Relaxed structures from a DFT study of an O vacancy near the interface of SiO2 on Si(110)

They can include metastable forms and reference structures, such as a clean host or a free molecule. Learned potentials proposed many of the starting structures, and made any amorphous part.

A periodic cell (H6O72Si152, charge +1, net moment 1 μB), relaxed in r2SCAN:
230
Lattice="10.8886 0 0 0 11.5491 0 -0.1241 0.8352 31.0585" pbc="T T T"
Si 1.536 4.102 0.527
Si 1.512 0.325 0.596
Si 7.933 2.172 0.635
Si 7.975 6.096 0.608
Si 2.879 6.054 0.673
Si 1.448 7.909 0.663
Si 2.737 9.877 0.7
Si 6.635 0.222 0.843
Si 2.919 2.205 0.768
Si 6.679 4.152 0.838
Si 6.701 8.051 0.842
Si 8.084 9.944 0.79
Si 9.508 2.218 2.439
Si 0.038 4.13 2.427
Si 9.523 6.058 2.436
Si 0.022 0.311 2.483
Si 0.004 7.97 2.545
Si 9.548 9.925 2.613
Si 4.075 6.062 2.698
Si 3.997 9.9 2.693
Si 5.352 0.262 2.772
Si 4.059 2.226 2.792
Si 5.411 4.136 2.777
Si 5.396 8.008 2.767
Si 8.194 6.06 4.449
Si 1.294 0.304 4.502
Si 8.189 2.213 4.456
Si 1.287 4.151 4.471
Si 1.296 7.986 4.531
Si 6.818 0.293 4.585
Si 2.64 2.224 4.619
Si 6.836 4.145 4.599
Si 2.659 6.061 4.559
Si 6.828 7.994 4.6
Si 2.64 9.913 4.582
Si 8.187 9.917 4.552
Si 9.494 2.224 6.432
Si 10.85 4.147 6.427
Si 9.491 6.078 6.428
Si 5.424 0.298 6.488
Si 10.856 0.295 6.458
Si 4.051 2.23 6.501
Si 5.432 4.144 6.492
Si 4.052 6.071 6.469
Si 5.424 7.992 6.495
Si 10.855 7.989 6.475
Si 4.049 9.927 6.48
Si 9.501 9.924 6.494
Si 1.33 0.306 8.392
Si 6.764 0.306 8.418
Si 2.695 2.225 8.418
Si 8.133 2.222 8.375
Si 1.325 4.156 8.365
Si 6.767 4.155 8.418
Si 2.699 6.07 8.398
Si 8.127 6.076 8.363
Si 1.334 8.003 8.401
Si 6.758 8.005 8.431
Si 2.7 9.923 8.417
Si 8.128 9.921 8.409
Si -0.035 0.3 10.324
Si 5.41 0.301 10.346
Si 4.04 2.233 10.347
Si 9.486 2.233 10.312
Si -0.04 4.156 10.293
Si 5.408 4.151 10.339
Si 4.043 6.084 10.336
Si 9.484 6.091 10.291
Si -0.027 8.002 10.33
Si 9.491 9.93 10.328
Si 5.407 8.005 10.365
Si 4.039 9.936 10.362
Si 1.307 4.168 12.227
Si 8.127 6.088 12.22
Si 2.662 2.228 12.255
Si 8.13 2.228 12.254
Si 6.769 4.162 12.254
Si 2.678 6.085 12.254
Si 1.315 8.017 12.278
Si 6.761 8.025 12.299
Si 2.68 9.937 12.296
Si 8.147 9.926 12.261
Si 6.773 11.85 12.263
Si 1.302 11.857 12.271
Si 9.478 6.101 14.142
Si 4.041 2.22 14.153
Si 9.487 2.236 14.186
Si -0.045 4.157 14.156
Si 5.379 4.15 14.155
Si 4.053 6.108 14.167
Si -0.027 8.003 14.222
Si 5.385 8.037 14.231
Si 9.486 9.929 14.203
Si -0.046 11.859 14.215
Si 5.404 11.862 14.18
Si 4.005 9.957 14.258
Si 1.437 4.132 15.986
Si 8.038 6.104 15.997
Si 2.748 2.19 16.102
Si 8.174 2.276 16.137
Si 6.743 4.151 16.052
Si 2.728 6.067 16.096
Si 8.055 9.957 16.075
Si 6.758 11.911 16.1
Si 1.302 7.985 16.19
Si 6.675 8.043 16.208
Si 2.627 9.945 16.21
Si 1.267 11.906 16.181
Si 9.479 6.005 17.807
Si 0.128 4.234 17.868
Si 4.096 2.196 18.045
Si 4.065 5.958 18.047
Si 10.661 8.022 18.01
Si 9.39 10.027 17.98
Si 5.422 11.803 18.038
Si 9.48 2.472 18.135
Si 5.51 4.064 18.056
Si 10.759 11.937 18.137
Si 5.256 7.956 18.173
Si 3.946 9.986 18.189
O 8.586 5.509 19.118
H 3.191 2.223 19.233
O 6.573 3.859 19.32
O 0.973 4.387 19.289
O 3.112 5.932 19.383
O 8.483 10.066 19.358
O 6.411 11.726 19.353
O 0.809 11.678 19.461
Si 8.186 3.974 19.554
O 6.087 7.701 19.586
O 3.059 10.301 19.552
Si 1.872 5.354 20.236
Si 0.23 7.948 20.3
Si 7.405 10.843 20.273
Si 1.712 10.687 20.385
O 1.011 6.605 20.785
O 0.977 9.306 20.77
H 9.783 7.948 20.919
O 8.606 3.866 21.106
Si 6.082 8.188 21.123
O 6.629 9.713 21.126
O 8.101 11.887 21.291
O 2.408 4.514 21.493
O 4.595 8.221 21.778
O 1.942 11.443 21.776
O 6.941 7.177 22.065
O 4.898 3.953 22.276
O 3.05 2.097 22.372
Si 3.309 3.683 22.517
Si 8.802 4.526 22.572
O 9.175 6.112 22.617
O 6.535 1.948 22.743
Si 7.686 0.822 22.784
Si 2.064 0.969 22.972
Si 8.109 7.195 23.206
Si 6.062 3.396 23.27
O 10.004 3.749 23.301
O 7.368 4.347 23.322
O 0.68 1.657 23.443
Si 4.438 8.331 23.391
O 8.426 8.789 23.413
O 8.985 1.342 23.555
O 7.073 11.121 23.565
O 3.208 9.28 23.781
Si 10.204 2.295 23.988
O 4.116 6.853 23.993
O 5.829 8.9 24.013
O 2.947 4.05 24.062
Si 7.256 9.655 24.173
O 2.683 11.78 24.276
H 0.376 9.198 24.602
O 0.785 10.065 24.632
O 5.393 3.332 24.757
O 7.876 6.732 24.761
Si 2.384 10.263 24.772
Si 3.944 3.803 25.326
Si 3.621 6.689 25.531
O 10.134 2.49 25.6
O 2.016 6.941 25.632
O 7.617 9.854 25.739
O 10.298 7.13 25.895
Si 8.826 6.432 26.042
O 9.092 4.843 26.144
O 4.031 5.229 26.097
H 6.736 12.215 26.211
O 3.349 2.667 26.297
O 2.866 10.021 26.304
O 4.378 7.841 26.361
Si 0.812 7.012 26.704
Si 6.804 10.855 26.743
Si 9.48 3.401 26.763
O 5.329 10.268 26.947
Si 4.086 9.274 27.056
O 8.139 2.773 27.431
O 8.119 7.018 27.375
O 1.412 1.292 27.551
Si 2.691 2.266 27.706
O 0.875 5.73 27.659
O 1.018 8.278 27.676
O 10.497 3.543 28.021
O 7.505 10.866 28.203
O 9.896 12.02 28.33
O 2.207 3.615 28.473
O 9.701 9.418 28.505
O 3.757 1.466 28.631
Si 0.818 4.436 28.596
O 3.866 8.899 28.621
O 7.393 4.95 28.715
Si 0.575 12.112 28.723
Si 7.462 3.352 28.782
Si 7.423 6.551 28.75
Si 0.377 9.169 28.841
O 5.939 2.842 28.873
O 5.915 7.139 28.852
O 1.137 10.601 28.908
Si 8.952 10.809 28.866
Si 4.769 7.995 29.618
Si 4.814 2.049 29.7
O 8.314 2.918 30.109
O 0.589 4.852 30.147
O 8.301 6.999 30.059
O 0.704 1.326 30.155
O 0.494 8.502 30.311
O 3.775 7 30.432
O 8.856 10.91 30.476
O 5.532 0.887 30.566
O 5.523 8.999 30.637
H 3.561 10.715 30.622
O 4.016 3.032 30.712
H 5.587 5.031 30.773

A periodic cell (H6O72Si152, charge +1, net moment 1 μB), relaxed in r2SCAN:
230
Lattice="10.8886 0 0 0 11.5491 0 -0.1241 0.8352 31.0585" pbc="T T T"
Si 1.526 4.107 0.534
Si 1.497 0.328 0.614
Si 7.926 2.175 0.633
Si 7.967 6.095 0.62
Si 2.873 6.064 0.672
Si 1.445 7.91 0.693
Si 2.726 9.884 0.718
Si 6.631 0.225 0.849
Si 2.905 2.211 0.775
Si 6.673 4.151 0.849
Si 8.064 9.937 0.806
Si 6.691 8.045 0.859
Si 9.501 2.228 2.444
Si 0.031 4.143 2.442
Si 0.012 0.326 2.501
Si 9.515 6.063 2.451
Si -0.011 7.982 2.561
Si 9.542 9.936 2.62
Si 4.071 6.057 2.699
Si 3.994 9.907 2.707
Si 5.346 0.273 2.78
Si 4.05 2.23 2.801
Si 5.404 4.14 2.792
Si 5.38 8.012 2.776
Si 1.289 0.316 4.521
Si 8.181 2.229 4.47
Si 1.281 4.159 4.491
Si 8.183 6.073 4.469
Si 1.292 7.995 4.545
Si 6.812 0.305 4.597
Si 2.634 2.24 4.636
Si 6.829 4.152 4.618
Si 2.65 6.075 4.563
Si 6.822 8.003 4.606
Si 2.631 9.929 4.593
Si 8.176 9.933 4.562
Si 9.489 2.238 6.447
Si 10.841 4.167 6.449
Si 9.486 6.09 6.449
Si 5.415 0.32 6.503
Si 10.847 0.317 6.474
Si 4.046 2.246 6.523
Si 5.424 4.165 6.517
Si 4.047 6.085 6.475
Si 5.416 8.011 6.502
Si 10.845 8.009 6.488
Si 4.046 9.941 6.488
Si 9.496 9.939 6.504
Si 1.329 0.326 8.405
Si 6.759 0.326 8.434
Si 8.123 2.25 8.389
Si 2.688 2.254 8.444
Si 1.321 4.174 8.388
Si 6.763 4.174 8.449
Si 2.69 6.096 8.405
Si 8.12 6.101 8.39
Si 1.329 8.021 8.411
Si 6.757 8.024 8.436
Si 2.691 9.948 8.423
Si 8.12 9.949 8.42
Si -0.039 0.335 10.336
Si 9.483 2.258 10.323
Si 10.844 4.183 10.322
Si 4.04 6.105 10.34
Si 9.486 6.11 10.319
Si -0.036 8.034 10.343
Si 9.488 9.959 10.34
Si 5.395 0.337 10.359
Si 4.035 2.263 10.38
Si 5.403 4.183 10.379
Si 5.4 8.034 10.364
Si 4.037 9.959 10.363
Si 1.306 0.347 12.281
Si 6.755 0.345 12.279
Si 2.666 2.273 12.304
Si 8.121 2.263 12.261
Si 1.301 4.192 12.267
Si 6.766 4.193 12.307
Si 2.671 6.11 12.255
Si 8.13 6.117 12.256
Si 1.317 8.044 12.284
Si 6.768 8.044 12.286
Si 2.674 9.974 12.294
Si 8.127 9.975 12.267
Si 4.027 2.287 14.235
Si 9.465 2.271 14.199
Si 5.404 4.191 14.248
Si 10.825 4.181 14.201
Si 4.038 6.115 14.171
Si 9.485 6.13 14.185
Si 5.379 8.049 14.197
Si -0.052 8.062 14.212
Si 4.043 9.985 14.222
Si 9.483 9.984 14.195
Si -0.037 11.916 14.225
Si 5.394 11.921 14.209
Si 2.6 6.109 16.025
Si 1.292 4.173 16.13
Si 8.07 6.136 16.07
Si 1.309 8.072 16.139
Si 8.058 9.981 16.072
Si 1.363 11.938 16.144
Si 6.762 11.934 16.124
Si 2.762 2.309 16.227
Si 8.169 2.286 16.181
Si 6.768 4.2 16.195
Si 6.686 8.062 16.15
Si 2.684 9.986 16.157
Si 3.891 6.106 17.939
Si 9.45 6.149 17.941
Si 9.429 9.995 17.946
Si 5.201 8.03 18.022
Si 10.768 8.06 18.013
Si -0.021 11.836 18.043
Si 9.603 2.265 18.056
Si -0.033 4.247 18.099
Si 3.977 10.075 18.137
Si 5.452 11.89 18.075
Si 4.192 2.341 18.185
Si 5.445 4.377 18.161
O 2.979 6.068 19.313
O 8.509 6.298 19.323
H 3.283 2.296 19.371
O 0.939 4.359 19.441
O 6.049 7.676 19.441
O 8.546 10.067 19.35
O 0.863 11.604 19.416
O 6.407 11.668 19.412
O 6.278 4.82 19.576
O 3.135 10.27 19.554
Si 1.873 5.395 20.273
Si 7.525 5.519 20.291
Si 0.284 7.972 20.326
Si 7.449 10.791 20.266
Si 1.781 10.665 20.361
O 1.085 9.286 20.823
O 0.98 6.6 20.876
H 9.839 8.031 20.954
Si 6.117 8.104 20.968
O 8.318 4.375 21.102
O 6.701 9.585 21.095
O 8.11 11.796 21.344
O 2.588 4.612 21.486
O 7.17 6.838 21.616
O 2.011 11.463 21.728
O 4.728 7.964 21.759
O 3.051 2.133 22.338
O 5.003 3.896 22.359
Si 3.384 3.698 22.524
Si 8.794 4.457 22.649
Si 7.707 0.683 22.847
O 9.328 6.003 22.802
Si 2.128 0.955 22.942
O 6.651 1.899 22.869
O 9.934 3.433 23.046
Si 8.209 7.086 23.184
O 8.385 8.685 23.191
Si 6.113 3.32 23.402
Si 4.482 8.171 23.358
O 0.729 1.552 23.495
O 7.42 4.289 23.503
O 6.969 10.974 23.519
O 9.037 1.044 23.669
O 3.36 9.254 23.689
O 5.932 8.617 23.932
Si 10.203 2.115 23.976
O 4.06 6.74 23.983
O 2.988 4.027 24.066
Si 7.265 9.515 24.098
O 2.813 11.745 24.201
O 0.908 10.014 24.465
H 0.511 9.146 24.561
O 7.87 6.759 24.74
Si 2.498 10.227 24.676
O 5.393 3.254 24.853
Si 3.926 3.749 25.368
O 10.1 2.517 25.541
Si 3.59 6.623 25.543
O 1.993 6.904 25.633
O 7.711 9.712 25.634
O 10.283 7.144 25.9
O 9.082 4.846 26.093
O 4.006 5.177 26.133
Si 8.816 6.437 26.051
H 6.92 12.099 26.103
O 2.916 9.968 26.219
O 3.284 2.616 26.299
O 4.388 7.783 26.317
Si 6.902 10.741 26.642
Si 9.456 3.403 26.739
Si 0.798 7.01 26.721
O 5.398 10.2 26.736
Si 4.142 9.24 26.986
O 8.116 2.776 27.401
O 8.089 7.013 27.364
O 1.366 1.28 27.57
Si 2.649 2.243 27.732
O 0.835 5.729 27.669
O 1.048 8.279 27.671
O 10.477 3.542 27.986
O 7.523 10.726 28.127
O 9.866 11.973 28.333
O 2.178 3.612 28.465
O 9.723 9.367 28.505
O 3.731 1.457 28.643
Si 0.788 4.428 28.607
O 3.946 8.944 28.56
O 7.379 4.941 28.677
O 5.912 2.834 28.843
Si 7.438 3.342 28.77
Si 7.406 6.539 28.759
O 5.9 7.131 28.843
Si 0.54 12.093 28.75
Si 0.4 9.149 28.858
O 1.136 10.592 28.913
Si 8.942 10.74 28.863
Si 4.774 8.017 29.611
Si 4.798 2.05 29.705
O 8.29 2.913 30.09
O 8.288 6.982 30.056
O 0.662 1.313 30.172
O 0.559 4.837 30.152
O 0.517 8.483 30.319
O 3.733 7.054 30.395
O 8.8 10.859 30.457
O 5.533 0.894 30.56
O 5.536 9.007 30.628
H 3.542 10.71 30.632
O 4 3.038 30.706
H 5.581 5.046 30.781

A periodic cell (H6O72Si152, charge +2), relaxed in r2SCAN:
230
Lattice="10.8886 0 0 0 11.5491 0 -0.1241 0.8352 31.0585" pbc="T T T"
Si 1.535 4.092 0.517
Si 1.514 0.317 0.583
Si 7.939 2.16 0.625
Si 7.979 6.087 0.598
Si 2.885 6.041 0.664
Si 1.449 7.9 0.651
Si 2.743 9.865 0.688
Si 6.634 0.214 0.836
Si 2.926 2.194 0.758
Si 6.681 4.144 0.829
Si 6.701 8.046 0.833
Si 8.091 9.935 0.78
Si 9.509 2.21 2.432
Si 0.042 4.118 2.419
Si 9.523 6.051 2.43
Si 0.029 0.299 2.475
Si 0.01 7.958 2.537
Si 9.55 9.918 2.606
Si 4.077 6.056 2.691
Si 3.996 9.892 2.684
Si 5.356 0.249 2.767
Si 4.06 2.218 2.786
Si 5.416 4.123 2.768
Si 5.402 7.997 2.762
Si 8.192 2.2 4.447
Si 8.198 6.049 4.441
Si 1.295 0.297 4.495
Si 1.288 4.143 4.463
Si 1.297 7.979 4.525
Si 8.191 9.905 4.545
Si 6.818 0.285 4.581
Si 2.645 2.211 4.614
Si 6.836 4.139 4.595
Si 2.664 6.048 4.552
Si 6.829 7.987 4.597
Si 2.645 9.899 4.577
Si 9.494 2.218 6.426
Si 10.854 4.134 6.42
Si 9.492 6.071 6.423
Si 5.428 0.286 6.486
Si 10.86 0.282 6.452
Si 4.051 2.223 6.498
Si 5.435 4.132 6.487
Si 4.052 6.064 6.466
Si 5.427 7.98 6.493
Si 10.859 7.976 6.47
Si 4.049 9.919 6.478
Si 9.501 9.918 6.49
Si 1.328 0.301 8.39
Si 6.764 0.299 8.416
Si 2.698 2.214 8.415
Si 8.138 2.209 8.371
Si 1.324 4.15 8.361
Si 6.767 4.148 8.415
Si 2.701 6.06 8.394
Si 8.132 6.064 8.358
Si 1.332 7.998 8.4
Si 6.758 7.999 8.431
Si 2.702 9.912 8.415
Si 8.132 9.909 8.407
Si -0.032 0.289 10.325
Si 5.412 0.291 10.345
Si 4.039 2.228 10.346
Si 9.485 2.228 10.312
Si -0.036 4.145 10.291
Si 5.411 4.14 10.337
Si 4.042 6.079 10.334
Si 9.484 6.085 10.291
Si -0.026 7.992 10.33
Si 9.489 9.925 10.33
Si 5.409 7.994 10.364
Si 4.037 9.932 10.363
Si 1.308 4.163 12.226
Si 8.127 6.079 12.216
Si 2.665 2.217 12.257
Si 8.132 2.219 12.255
Si 6.766 4.158 12.254
Si 2.681 6.075 12.253
Si 1.314 8.012 12.28
Si 6.759 8.021 12.301
Si 2.682 9.927 12.299
Si 8.147 9.918 12.263
Si 6.769 11.848 12.267
Si 1.3 11.853 12.275
Si 9.476 6.097 14.141
Si 4.038 2.217 14.159
Si 9.483 2.234 14.188
Si -0.043 4.148 14.156
Si 5.38 4.141 14.158
Si 4.052 6.104 14.168
Si -0.026 7.994 14.224
Si 5.388 8.027 14.233
Si 9.484 9.925 14.207
Si -0.046 11.851 14.221
Si 5.406 11.852 14.186
Si 4.003 9.953 14.264
Si 1.435 4.13 15.988
Si 8.037 6.095 15.994
Si 2.747 2.183 16.11
Si 8.175 2.268 16.144
Si 6.74 4.146 16.056
Si 2.729 6.061 16.097
Si 8.056 9.947 16.078
Si 6.757 11.907 16.106
Si 1.299 7.982 16.194
Si 6.673 8.038 16.213
Si 2.627 9.939 16.214
Si 1.264 11.902 16.187
Si 9.478 6.003 17.808
Si 0.127 4.225 17.874
Si 10.661 8.015 18.013
Si 9.389 10.022 17.988
Si 5.424 11.795 18.045
Si 4.093 2.189 18.053
Si 9.478 2.466 18.141
Si 5.509 4.056 18.064
Si 4.062 5.953 18.052
Si 10.759 11.931 18.145
Si 5.258 7.948 18.18
Si 3.944 9.979 18.195
O 8.581 5.505 19.113
H 3.187 2.208 19.24
O 6.574 3.853 19.323
O 0.971 4.381 19.29
O 3.104 5.928 19.38
O 8.48 10.055 19.359
O 6.417 11.722 19.352
O 0.813 11.673 19.463
Si 8.186 3.973 19.561
O 6.09 7.696 19.587
O 3.055 10.289 19.552
Si 1.87 5.346 20.243
Si 0.226 7.942 20.31
Si 7.407 10.837 20.279
Si 1.713 10.681 20.392
O 1.005 6.597 20.785
O 0.971 9.301 20.77
H 9.774 7.941 20.916
O 8.616 3.866 21.106
Si 6.08 8.182 21.128
O 6.624 9.709 21.125
O 8.107 11.881 21.29
O 2.411 4.507 21.493
O 4.591 8.214 21.775
O 1.949 11.437 21.777
O 6.942 7.172 22.064
O 4.903 3.951 22.273
O 3.058 2.091 22.368
Si 3.316 3.676 22.519
Si 8.809 4.525 22.576
O 9.178 6.112 22.615
O 6.541 1.946 22.733
Si 7.691 0.819 22.784
Si 2.072 0.965 22.973
Si 8.11 7.192 23.206
Si 6.067 3.392 23.267
O 10.012 3.748 23.301
O 7.373 4.343 23.319
O 0.687 1.655 23.437
Si 4.434 8.326 23.389
O 8.423 8.786 23.413
O 8.992 1.341 23.55
O 7.076 11.12 23.564
O 3.2 9.271 23.777
Si 10.211 2.291 23.984
O 4.12 6.847 23.991
O 5.824 8.901 24.007
O 2.953 4.042 24.062
Si 7.253 9.653 24.173
O 2.689 11.775 24.277
H 0.368 9.203 24.598
O 0.782 10.068 24.632
O 5.4 3.324 24.754
O 7.877 6.726 24.76
Si 2.382 10.258 24.77
Si 3.952 3.797 25.324
Si 3.627 6.681 25.529
O 10.142 2.483 25.597
O 2.022 6.93 25.631
O 7.609 9.85 25.74
O 10.302 7.121 25.889
Si 8.831 6.424 26.037
O 9.094 4.835 26.142
O 4.041 5.223 26.096
H 6.727 12.213 26.215
O 3.357 2.662 26.298
O 2.864 10.013 26.303
O 4.383 7.835 26.36
Si 0.816 7.003 26.699
Si 6.798 10.852 26.744
Si 9.485 3.394 26.756
O 5.325 10.264 26.96
Si 4.084 9.267 27.054
O 8.143 2.765 27.426
O 8.126 7.011 27.372
O 1.417 1.282 27.547
Si 2.695 2.258 27.701
O 0.879 5.725 27.66
O 1.019 8.271 27.671
O 10.499 3.534 28.017
O 7.504 10.863 28.204
O 9.899 12.013 28.322
O 2.209 3.604 28.477
O 9.7 9.41 28.507
O 3.758 1.457 28.632
Si 0.821 4.426 28.589
O 3.86 8.885 28.62
O 7.4 4.942 28.724
Si 7.429 6.543 28.743
Si 0.577 12.103 28.714
Si 7.469 3.344 28.775
Si 0.378 9.16 28.833
O 5.947 2.832 28.874
O 5.919 7.13 28.851
O 1.138 10.591 28.913
Si 8.953 10.804 28.857
Si 4.77 7.983 29.608
Si 4.819 2.04 29.692
O 0.703 1.317 30.149
O 8.321 2.909 30.105
O 0.588 4.838 30.144
O 8.304 6.997 30.055
O 0.497 8.488 30.305
O 3.781 6.985 30.428
O 8.861 10.912 30.471
O 5.533 0.875 30.563
O 5.518 8.986 30.636
H 3.571 10.711 30.614
O 4.028 3.024 30.712
H 5.587 5.016 30.767

A periodic cell (H6O72Si152, charge +2), relaxed in r2SCAN:
230
Lattice="10.8886 0 0 0 11.5491 0 -0.1241 0.8352 31.0585" pbc="T T T"
Si 1.523 4.107 0.535
Si 1.493 0.329 0.61
Si 7.92 2.176 0.632
Si 7.961 6.095 0.625
Si 2.868 6.064 0.671
Si 1.441 7.911 0.692
Si 2.721 9.884 0.714
Si 6.627 0.226 0.85
Si 2.902 2.211 0.775
Si 6.666 4.152 0.849
Si 8.06 9.938 0.805
Si 6.687 8.047 0.86
Si 9.497 2.23 2.442
Si 0.027 4.144 2.441
Si 0.008 0.327 2.498
Si 9.511 6.065 2.452
Si 10.873 7.984 2.56
Si 9.538 9.938 2.619
Si 4.066 6.059 2.697
Si 3.987 9.909 2.704
Si 5.34 0.274 2.78
Si 4.045 2.231 2.802
Si 5.398 4.141 2.792
Si 5.374 8.014 2.776
Si 1.284 0.318 4.516
Si 8.177 2.231 4.466
Si 1.277 4.162 4.487
Si 8.177 6.075 4.467
Si 1.287 7.998 4.541
Si 6.808 0.308 4.595
Si 2.627 2.241 4.635
Si 6.825 4.155 4.615
Si 2.645 6.076 4.561
Si 6.817 8.005 4.603
Si 2.625 9.931 4.591
Si 8.17 9.935 4.559
Si 9.486 2.24 6.44
Si 10.835 4.168 6.444
Si 9.481 6.093 6.445
Si 5.41 0.321 6.5
Si 10.842 0.318 6.469
Si 4.041 2.25 6.519
Si 5.418 4.167 6.512
Si 4.043 6.087 6.47
Si 5.41 8.014 6.498
Si 10.84 8.01 6.485
Si 4.04 9.944 6.484
Si 9.492 9.942 6.5
Si 1.324 0.329 8.398
Si 6.755 0.328 8.428
Si 2.682 2.255 8.441
Si 8.118 2.251 8.383
Si 1.316 4.178 8.38
Si 6.758 4.176 8.442
Si 2.685 6.098 8.4
Si 8.116 6.101 8.384
Si 1.325 8.024 8.405
Si 6.754 8.026 8.429
Si 2.686 9.95 8.419
Si 8.115 9.949 8.417
Si 10.845 0.334 10.329
Si 9.483 2.259 10.311
Si 10.838 4.185 10.315
Si 4.037 6.108 10.331
Si 9.478 6.116 10.314
Si -0.038 8.034 10.339
Si 9.483 9.958 10.336
Si 5.39 0.336 10.354
Si 4.032 2.264 10.373
Si 5.396 4.184 10.371
Si 5.398 8.033 10.359
Si 4.034 9.96 10.356
Si 8.108 2.263 12.245
Si 1.305 4.194 12.25
Si 2.673 6.111 12.25
Si 1.309 0.346 12.265
Si 6.748 0.342 12.272
Si 2.666 2.271 12.301
Si 6.757 4.196 12.299
Si 8.123 6.117 12.253
Si 1.316 8.044 12.28
Si 6.756 8.048 12.286
Si 2.675 9.97 12.29
Si 8.122 9.973 12.264
Si 4.026 2.288 14.231
Si 9.482 2.269 14.157
Si 5.404 4.189 14.245
Si 10.826 4.183 14.184
Si 4.033 6.113 14.169
Si 9.482 6.133 14.179
Si 5.371 8.048 14.206
Si -0.05 8.059 14.208
Si 4.03 9.994 14.228
Si 9.479 9.977 14.19
Si -0.041 11.906 14.207
Si 5.392 11.92 14.206
Si 2.599 6.113 16.032
Si 8.155 2.284 16.145
Si 1.298 4.164 16.104
Si 8.074 6.134 16.064
Si 1.302 8.073 16.141
Si 8.063 9.975 16.072
Si 6.759 11.92 16.122
Si 1.36 11.956 16.117
Si 2.772 2.31 16.238
Si 6.761 4.212 16.198
Si 6.685 8.061 16.155
Si 2.674 9.986 16.174
Si 9.754 2.263 17.852
Si 3.891 6.107 17.947
Si 9.434 6.165 17.949
Si 5.203 8.03 18.025
Si 10.78 8.051 18.027
Si 9.418 9.966 17.957
Si -0.014 4.283 18.108
Si 3.981 10.079 18.146
Si -0.005 11.785 18.054
Si 5.46 11.892 18.08
Si 4.199 2.342 18.2
Si 5.45 4.38 18.174
O 2.982 6.076 19.321
O 8.507 6.304 19.328
H 3.288 2.29 19.382
O 0.958 4.361 19.438
O 6.043 7.68 19.442
O 8.553 10.055 19.363
O 0.894 11.591 19.407
O 6.432 11.669 19.4
O 6.288 4.824 19.576
O 3.161 10.27 19.572
Si 1.888 5.396 20.289
Si 7.523 5.532 20.312
Si 0.289 7.968 20.346
Si 7.451 10.785 20.277
Si 1.804 10.659 20.379
O 1.103 9.279 20.821
O 0.978 6.591 20.885
H 9.844 8.037 20.966
Si 6.109 8.099 20.975
O 8.328 4.38 21.099
O 6.693 9.582 21.093
O 8.117 11.796 21.343
O 2.6 4.606 21.49
O 7.164 6.829 21.604
O 2.007 11.469 21.735
O 4.719 7.959 21.76
O 3.059 2.13 22.335
O 5.012 3.892 22.359
Si 3.396 3.693 22.535
Si 8.797 4.456 22.653
O 9.33 6.005 22.801
Si 7.717 0.681 22.853
O 6.67 1.904 22.869
Si 2.135 0.959 22.954
O 9.933 3.427 23.045
Si 8.221 7.085 23.21
O 8.383 8.683 23.189
Si 6.12 3.32 23.408
Si 4.477 8.167 23.363
O 0.739 1.561 23.502
O 7.421 4.298 23.501
O 6.971 10.971 23.511
O 9.053 1.032 23.667
O 3.36 9.256 23.69
O 5.935 8.611 23.921
Si 10.208 2.113 23.984
O 4.058 6.737 23.986
O 2.996 4.021 24.072
Si 7.262 9.515 24.1
O 2.824 11.742 24.203
O 0.908 10.026 24.46
H 0.476 9.2 24.684
Si 2.498 10.227 24.682
O 7.877 6.759 24.756
O 5.4 3.248 24.856
Si 3.934 3.745 25.378
O 10.097 2.515 25.544
Si 3.595 6.62 25.55
O 1.999 6.896 25.645
O 7.707 9.713 25.634
O 10.288 7.146 25.906
O 9.087 4.845 26.1
O 4.019 5.175 26.137
Si 8.825 6.435 26.069
H 6.922 12.101 26.101
O 2.91 9.961 26.223
O 3.29 2.613 26.305
O 4.395 7.784 26.315
Si 6.899 10.743 26.643
Si 9.455 3.4 26.746
Si 0.803 7.006 26.731
O 5.393 10.205 26.731
Si 4.143 9.239 26.988
O 8.112 2.775 27.404
O 8.095 7.014 27.377
O 1.364 1.278 27.57
Si 2.647 2.24 27.736
O 0.828 5.727 27.68
O 1.049 8.28 27.675
O 10.476 3.535 27.992
O 7.518 10.724 28.128
O 9.862 11.973 28.332
O 2.176 3.61 28.469
O 9.721 9.367 28.504
O 3.726 1.453 28.649
Si 0.786 4.423 28.613
O 3.946 8.943 28.561
O 7.378 4.94 28.683
Si 0.536 12.093 28.75
O 5.908 2.833 28.846
Si 7.433 3.341 28.772
Si 7.405 6.538 28.767
O 5.901 7.131 28.849
Si 0.397 9.15 28.861
O 1.132 10.593 28.919
Si 8.939 10.739 28.863
Si 4.773 8.016 29.613
Si 4.795 2.049 29.708
O 8.286 2.912 30.093
O 8.287 6.981 30.065
O 0.657 1.316 30.171
O 0.554 4.831 30.158
O 0.51 8.483 30.322
O 3.73 7.055 30.397
O 8.796 10.859 30.458
O 5.529 0.893 30.564
O 5.53 9.008 30.633
H 3.542 10.711 30.633
O 3.999 3.038 30.711
H 5.572 5.049 30.783
